Relaxed structures from a DFT study of a vacancy of C in C (Fd-3m)

They can include metastable forms and reference structures, such as a clean host or a free molecule. Learned potentials proposed many of the starting structures, and made any amorphous part.

A periodic cell (C255), relaxed in r2SCAN:
255
Lattice="-7.1201 7.1201 7.1201 7.1201 -7.1201 7.1201 7.1201 7.1201 -7.1201" pbc="T T T"
C 6.23 4.45 -4.451
C 6.23 8.006 -4.454
C 9.787 4.447 -4.442
C 7.119 3.56 -3.56
C 10.679 3.557 -3.555
C 5.339 5.34 -3.561
C 3.559 7.12 -3.56
C 7.121 7.118 -3.563
C 5.339 8.894 -3.566
C 6.228 2.672 -2.671
C 9.788 2.668 -2.666
C 8.009 4.449 -2.669
C 4.448 4.451 -2.671
C 2.669 6.231 -2.669
C 6.23 6.229 -2.671
C 4.449 8.008 -2.671
C 2.672 9.791 -2.668
C 3.559 1.784 -1.783
C 7.117 1.78 -1.778
C 10.677 1.777 -1.777
C 5.339 3.561 -1.78
C 8.898 3.559 -1.778
C 3.559 5.34 -1.78
C 7.119 5.34 -1.78
C 1.78 7.121 -1.779
C 5.339 7.119 -1.781
C 3.561 8.9 -1.779
C 1.787 10.683 -1.776
C 2.667 0.897 -0.893
C 6.225 0.892 -0.889
C 9.785 0.888 -0.888
C 13.35 0.889 -0.889
C 4.449 2.672 -0.89
C 8.008 2.671 -0.889
C 11.568 2.669 -0.888
C 2.669 4.451 -0.89
C 6.229 4.45 -0.89
C 0.889 6.23 -0.889
C 4.449 6.23 -0.89
C 8.009 6.229 -0.89
C 2.67 8.01 -0.889
C 6.229 8.008 -0.89
C 0.893 9.792 -0.888
C 0.002 -0.001 0
C 10.676 -0.001 0.001
C 1.779 1.782 0
C 5.339 1.781 0.001
C 8.898 1.782 0.001
C 12.459 1.779 0.001
C -0.001 3.56 0
C 3.559 3.561 0
C 7.119 3.561 0.001
C 1.779 5.34 0
C 5.339 5.34 0
C -0.001 7.12 0.001
C 3.559 7.119 0.001
C 7.119 7.119 0
C 1.78 8.898 0.001
C 5.339 8.899 0
C 0.002 10.681 0.001
C 9.785 -0.89 0.89
C 0.893 0.888 0.889
C 4.453 0.892 0.89
C 8.011 0.897 0.894
C 11.568 0.889 0.89
C -0.89 2.669 0.89
C 2.67 2.671 0.89
C 6.229 2.672 0.891
C 9.789 2.671 0.891
C 0.889 4.45 0.89
C 4.449 4.451 0.891
C 8.009 4.451 0.891
C -0.891 6.23 0.89
C 2.669 6.23 0.891
C 6.229 6.23 0.891
C 0.888 8.009 0.891
C 4.449 8.008 0.891
C -0.89 9.791 0.89
C 2.667 9.783 0.894
C 0.893 11.57 0.89
C -0.89 13.349 0.889
C 6.278 -0.809 0.971
C 10.676 -1.78 1.779
C 1.787 -0.003 1.777
C 5.34 0.005 1.785
C 8.897 0.001 1.781
C 12.459 -0.003 1.778
C 0.001 1.777 1.778
C 3.561 1.78 1.779
C 7.119 1.784 1.784
C 10.679 1.78 1.78
C -1.781 3.559 1.779
C 1.78 3.56 1.779
C 5.339 3.561 1.781
C 8.9 3.561 1.781
C -0.001 5.34 1.78
C 3.559 5.34 1.781
C 7.119 5.34 1.781
C 1.778 7.119 1.781
C 5.339 7.119 1.781
C -0.001 8.9 1.78
C 3.559 8.896 1.784
C 1.781 10.679 1.781
C 0.002 12.459 1.779
C 6.225 -2.67 2.672
C 9.785 -2.668 2.668
C 0.893 -0.892 2.668
C 4.453 -0.891 2.672
C 8.011 -0.887 2.678
C 11.568 -0.891 2.669
C 2.672 0.889 2.669
C 6.229 0.904 2.684
C 9.789 0.891 2.671
C 0.89 2.668 2.667
C 4.449 2.672 2.672
C 8.01 2.673 2.673
C 11.57 2.669 2.669
C -0.891 4.449 2.668
C 2.669 4.45 2.67
C 6.23 4.451 2.672
C 0.888 6.23 2.67
C 4.448 6.229 2.672
C -0.892 8.011 2.669
C 2.668 8.007 2.673
C 6.228 8.008 2.672
C 0.889 9.789 2.671
C 4.448 9.776 2.684
C 7.117 -3.559 3.56
C 10.677 -3.558 3.558
C 1.78 -1.781 3.562
C 5.339 -1.78 3.562
C 8.898 -1.779 3.562
C 3.561 -0.001 3.56
C 7.119 0.003 3.565
C 1.78 1.778 3.559
C 5.339 1.786 3.567
C 8.9 1.782 3.562
C -3.559 3.561 3.561
C -0.001 3.557 3.556
C 3.559 3.56 3.56
C 7.121 3.562 3.563
C -1.781 5.34 3.559
C 1.778 5.34 3.559
C 5.339 5.34 3.562
C -0.003 7.119 3.561
C 3.557 7.118 3.563
C -1.781 8.906 3.554
C 1.778 8.899 3.562
C 5.339 8.894 3.567
C 9.788 -4.447 4.448
C 0.89 0.887 4.448
C -0.891 2.656 4.437
C 2.669 2.669 4.449
C 0.891 4.447 4.443
C -2.667 4.451 4.449
C -0.895 6.23 4.449
C -2.672 8.024 4.437
C 6.228 -4.451 4.452
C 4.449 -2.671 4.453
C 8.008 -2.669 4.451
C 2.67 -0.891 4.451
C 6.229 -0.889 4.453
C 4.449 0.891 4.452
C 8.01 0.892 4.453
C 6.23 2.674 4.455
C 4.448 4.451 4.452
C 8.013 4.452 4.453
C 2.665 6.228 4.453
C 6.23 6.23 4.452
C 0.886 8.009 4.452
C 4.448 8.006 4.455
C 7.119 -5.34 5.341
C 5.339 -3.561 5.342
C 8.898 -3.559 5.34
C 3.559 -1.78 5.341
C 7.119 -1.78 5.341
C 1.78 -0.001 5.34
C 5.339 0.001 5.341
C -0.001 1.776 5.337
C 3.559 1.78 5.341
C 7.121 1.783 5.343
C -1.78 3.555 5.336
C 1.776 3.559 5.339
C 5.339 3.562 5.343
C -3.543 5.343 5.347
C -0.019 5.338 5.347
C 3.556 5.339 5.342
C 7.122 5.341 5.342
C -5.339 7.121 5.34
C -1.782 7.125 5.336
C 1.771 7.117 5.344
C 5.339 7.118 5.343
C -0.842 4.369 6.15
C 8.008 -4.449 6.23
C 2.669 -2.67 6.231
C 6.229 -2.67 6.231
C 4.449 -0.89 6.231
C 2.669 0.889 6.23
C 6.23 0.891 6.231
C -2.667 2.668 6.231
C 0.891 2.663 6.227
C 4.448 2.671 6.231
C -4.438 4.455 6.236
C 2.665 4.45 6.231
C 6.23 4.451 6.232
C -6.227 6.23 6.231
C 0.876 6.225 6.236
C 4.447 6.229 6.232
C -2.72 6.311 6.15
C 3.559 -3.56 7.121
C 1.779 -1.78 7.121
C 5.339 -1.78 7.121
C 3.559 0 7.12
C 1.778 1.778 7.12
C 5.339 1.781 7.12
C -3.543 3.566 7.123
C -0.019 3.566 7.118
C 3.556 3.561 7.12
C -5.332 5.34 7.12
C 1.77 5.34 7.121
C 5.339 5.34 7.12
C -3.544 7.114 7.118
C -0.019 7.114 7.123
C 4.449 -2.67 8.01
C 2.669 -0.89 8.01
C 0.888 0.89 8.01
C 4.448 0.891 8.01
C -0.895 2.668 8.01
C 2.665 2.672 8.009
C 0.875 4.455 8.005
C 4.447 4.451 8.009
C -4.438 6.225 8.005
C -2.72 4.369 8.091
C 3.559 -1.779 8.9
C 1.778 0.001 8.899
C 5.339 0.001 8.899
C -0.003 1.78 8.899
C 3.557 1.783 8.898
C -1.782 3.555 8.905
C 1.771 3.563 8.897
C 5.339 3.562 8.898
C -3.544 5.337 8.894
C -0.019 5.343 8.894
C 2.67 -2.669 9.79
C 0.888 -0.889 9.79
C 4.449 -0.889 9.789
C 2.667 0.892 9.788
C 0.886 2.671 9.789
C 4.448 2.674 9.786
C 1.78 -1.779 10.679
C -0.001 0 10.681
C 3.559 0.003 10.677
C 1.778 1.782 10.679
C 2.667 -0.887 11.563
C 0.889 0.891 11.57

A periodic cell (C255, charge -1, net moment 3 μB), relaxed in r2SCAN:
255
Lattice="-7.1201 7.1201 7.1201 7.1201 -7.1201 7.1201 7.1201 7.1201 -7.1201" pbc="T T T"
C 6.229 6.231 -6.231
C 7.119 5.341 -5.34
C 5.339 7.12 -5.34
C 6.23 4.451 -4.45
C 4.449 6.23 -4.45
C 7.119 3.56 -3.56
C 5.339 5.34 -3.56
C 3.559 7.12 -3.56
C 9.788 2.671 -2.669
C 4.447 4.449 -2.671
C 8.008 4.45 -2.669
C 6.229 6.23 -2.669
C 4.45 8.009 -2.669
C 2.67 9.789 -2.668
C 10.678 1.781 -1.779
C 5.338 3.559 -1.781
C 8.898 3.561 -1.779
C 3.557 5.34 -1.782
C 7.119 5.34 -1.778
C 1.779 7.12 -1.78
C 5.34 7.119 -1.779
C 3.56 8.899 -1.779
C 1.777 10.673 -1.773
C 9.788 0.891 -0.888
C 0.887 2.673 -0.886
C 4.447 2.668 -0.891
C 8.007 2.667 -0.893
C 2.668 4.449 -0.891
C 6.228 4.449 -0.891
C 0.889 6.23 -0.89
C 4.446 6.228 -0.893
C 2.67 8.009 -0.888
C 0.891 9.787 -0.886
C 3.558 -0.001 -0.001
C 7.119 0 0.001
C 10.677 0 0.003
C 1.778 1.779 -0.001
C 5.338 1.779 0
C 8.898 1.781 0.001
C -0.001 3.562 0.003
C 3.558 3.559 0
C 7.12 3.553 -0.006
C 1.779 5.34 0.001
C 5.332 5.342 -0.006
C -0.001 7.12 0.001
C 3.56 7.119 0.001
C 1.779 8.898 0.003
C 0 10.681 -0.001
C 2.668 -0.891 0.89
C 6.23 -0.891 0.892
C 9.788 -0.89 0.892
C 0.888 0.89 0.89
C 4.447 0.889 0.89
C 8.008 0.891 0.891
C 11.568 0.891 0.892
C -0.892 2.671 0.892
C 2.668 2.669 0.89
C 6.228 2.669 0.889
C 9.786 2.674 0.894
C 4.448 4.449 0.889
C 0.888 4.451 0.892
C 8.001 4.457 0.898
C -0.892 6.231 0.891
C 2.67 6.23 0.891
C 6.236 6.222 0.898
C 0.889 8.009 0.892
C 4.453 8.007 0.894
C -0.89 9.791 0.89
C 2.67 9.789 0.892
C 0.889 11.571 0.89
C 7.06 5.281 1.721
C 3.559 -1.78 1.78
C 7.119 -1.78 1.781
C 10.679 -1.78 1.78
C 1.778 -0.001 1.78
C 5.339 0 1.78
C 8.898 0 1.781
C -0.001 1.78 1.78
C 3.557 1.778 1.78
C 7.119 1.781 1.781
C 10.678 1.781 1.781
C -1.782 3.561 1.781
C 1.779 3.56 1.78
C 5.332 3.553 1.782
C 8.896 3.567 1.784
C -0.001 5.341 1.781
C 3.56 5.34 1.781
C 1.779 7.12 1.781
C 5.346 7.117 1.784
C -0.001 8.9 1.78
C 3.56 8.899 1.781
C -1.779 10.682 1.78
C 1.779 10.68 1.78
C 2.668 -2.669 2.671
C 6.229 -2.671 2.671
C 9.789 -2.671 2.67
C 0.889 -0.89 2.67
C 4.449 -0.89 2.67
C 8.009 -0.89 2.67
C -0.89 0.889 2.671
C 2.668 0.889 2.67
C 6.229 0.891 2.67
C 9.789 0.891 2.671
C -2.668 2.667 2.672
C 0.889 2.67 2.67
C 4.446 2.667 2.669
C 8.009 2.675 2.67
C -0.892 4.45 2.671
C 2.67 4.45 2.67
C 6.236 4.457 2.663
C 0.889 6.23 2.67
C 4.453 6.23 2.67
C -0.892 8.01 2.67
C 2.67 8.01 2.671
C -2.668 9.793 2.669
C 0.889 9.79 2.67
C 3.557 -3.558 3.561
C 7.119 -3.561 3.56
C 10.678 -3.561 3.56
C 1.778 -1.779 3.561
C 5.339 -1.78 3.561
C 8.898 -1.78 3.56
C -0.001 -0.001 3.561
C 3.559 0 3.561
C 7.119 0 3.56
C -1.779 1.778 3.561
C 1.779 1.78 3.561
C 5.34 1.781 3.56
C 8.899 1.781 3.56
C -3.555 3.553 3.559
C -0.001 3.56 3.561
C 3.56 3.561 3.56
C 7.122 3.567 3.557
C -1.782 5.34 3.56
C 1.779 5.341 3.56
C 5.346 5.343 3.557
C -0.001 7.12 3.56
C 3.56 7.12 3.56
C -1.782 8.899 3.56
C 1.779 8.9 3.561
C 6.23 -0.89 4.449
C 9.788 -0.891 4.449
C 4.45 0.891 4.449
C 2.67 2.671 4.449
C 6.232 2.674 4.447
C 0.889 4.451 4.449
C 4.453 4.453 4.447
C 8.017 4.457 4.443
C 6.236 6.238 4.443
C -2.675 8.007 4.447
C 0.888 8.009 4.449
C -0.892 9.789 4.449
C 6.228 -4.449 4.452
C 4.447 -2.669 4.451
C 8.008 -2.671 4.45
C 2.668 -0.889 4.451
C 0.889 0.89 4.451
C 8.009 0.891 4.45
C -0.89 2.669 4.451
C -2.67 4.449 4.452
C -0.892 6.23 4.45
C 2.67 6.231 4.45
C 4.448 8.011 4.452
C 7.12 -5.333 5.347
C 5.338 -3.559 5.341
C 8.898 -3.561 5.34
C 3.558 -1.779 5.342
C 7.119 -1.78 5.34
C 1.779 0 5.342
C 5.341 0 5.338
C 0 1.779 5.342
C 3.56 1.781 5.339
C 7.12 1.781 5.34
C -1.78 3.559 5.341
C 1.779 3.562 5.338
C 5.341 3.562 5.338
C -3.555 5.342 5.347
C -0.001 5.34 5.34
C 3.56 5.341 5.34
C 7.122 5.343 5.334
C -1.782 7.119 5.34
C 1.779 7.12 5.34
C 5.332 7.119 5.347
C -3.563 8.898 5.338
C -0.001 8.898 5.338
C 6.228 -6.229 6.232
C 4.447 -4.448 6.232
C 2.666 -2.667 6.235
C 6.228 -2.669 6.232
C 0.889 -0.89 6.235
C 4.452 -0.888 6.227
C -0.888 0.887 6.235
C 2.67 0.891 6.229
C 6.23 0.891 6.229
C -2.67 2.668 6.232
C 0.891 2.673 6.227
C 4.45 2.672 6.229
C -4.45 4.449 6.232
C -0.89 4.449 6.232
C 2.67 4.451 6.229
C 6.232 4.453 6.226
C -2.668 6.228 6.234
C 0.889 6.23 6.231
C 4.446 6.232 6.234
C -4.454 8.007 6.226
C -0.892 8.009 6.229
C 7.119 -7.12 7.119
C 5.338 -5.339 7.122
C 3.557 -3.558 7.123
C 1.775 -1.777 7.127
C 5.338 -1.779 7.121
C 0.002 -0.003 7.127
C 3.566 -0.002 7.114
C -1.779 1.778 7.123
C 1.777 1.787 7.114
C 5.34 1.781 7.12
C -3.56 3.559 7.122
C 0 3.559 7.121
C 3.56 3.561 7.12
C -5.341 5.34 7.119
C -1.779 5.34 7.123
C 1.779 5.34 7.121
C 5.34 5.341 7.12
C 4.445 -2.667 8.014
C 2.661 -0.882 8.018
C 0.897 0.883 8.018
C 4.45 0.891 8.009
C -0.888 2.666 8.014
C 2.67 2.671 8.009
C -2.67 4.449 8.012
C 0.889 4.449 8.011
C 4.45 4.451 8.01
C 1.838 0.059 8.841
C 3.552 -1.777 8.904
C 5.338 0 8.901
C 0.002 1.773 8.904
C 3.566 1.787 8.902
C -1.781 3.559 8.901
C 1.779 3.559 8.901
C 2.661 -2.663 9.799
C 4.444 -0.89 9.791
C -0.884 0.883 9.799
C 2.661 0.883 9.783
C -2.674 2.673 9.792
C 0.889 2.665 9.791
C 1.838 -1.839 10.74
C 3.552 -0.003 10.677
C -0.061 0.059 10.74
C -1.788 1.787 10.679
C 1.775 1.773 10.677
C 2.661 -0.898 11.563
C 0.881 0.883 11.563
C 2.666 2.666 11.567
C 1.775 -0.003 12.454
C 0.889 -0.89 13.346
